Relaxed crystal structures

Ti4CrC5 (R-3m), relaxed in revTPSS:
{"group": "R-3m", "cell": {"a": 3.023, "c": 36.824}, "sites": [["Ti", "6c", 0, 0, 0.2007], ["Ti", "6c", 0, 0, 0.3978], ["Cr", "3a", 0, 0, 0], ["C", "3b", 0, 0, 0.5], ["C", "6c", 0, 0, 0.0984], ["C", "6c", 0, 0, 0.3029]]}
